Relaxed surfaces of Lu2Ge2O7 (Pnma)

Miller indices refer to the conventional cell with roughly a = 14.1 Å, b = 8.2 Å, c = 5.1 Å. A slab's termination, or an adsorbate's site, needn't be the most stable one. Unless it was free, the lattice is the bulk crystal's, which may come from another functional.

A (100) slab (8 Ge, 8 Lu and 28 O atoms), relaxed in r2SCAN:
44
Lattice="5.1968 0 0 0 8.0862 0 0 0 27.43" pbc="T T F"
O 4.238 0.554 7.638
O 4.238 3.489 7.638
Ge 3.461 2.022 7.924
O 1.962 6.065 7.94
O 1.776 2.022 8.304
Lu 0.8 4.249 8.677
Lu 0.8 7.88 8.677
O 4.807 6.065 9.026
Ge 3.099 6.065 9.29
O 2.524 4.628 10.132
O 2.524 7.501 10.132
O 5.146 0.591 10.494
O 5.146 3.452 10.494
Ge 0.648 2.022 11.2
O 2.324 2.022 11.592
Lu 3.409 0.097 12.002
Lu 3.409 3.946 12.002
O 4.3 6.065 12.261
O 4.75 2.022 12.609
O 1.549 4.568 13.032
Ge 0.665 6.065 13.029
O 1.549 7.561 13.032
O 3.648 0.525 14.398
Ge 4.532 2.022 14.401
O 3.648 3.518 14.398
O 0.447 6.065 14.821
O 0.897 2.022 15.169
Lu 1.788 4.14 15.428
Lu 1.788 7.989 15.428
O 2.873 6.065 15.838
Ge 4.548 6.065 16.23
O 0.051 4.634 16.936
O 0.051 7.496 16.936
O 2.673 0.585 17.298
O 2.673 3.458 17.298
Ge 2.098 2.022 18.14
O 0.389 2.022 18.404
Lu 4.397 0.206 18.753
Lu 4.397 3.837 18.753
O 3.421 6.065 19.126
O 3.235 2.022 19.49
Ge 1.736 6.065 19.506
O 0.959 4.597 19.792
O 0.959 7.533 19.792
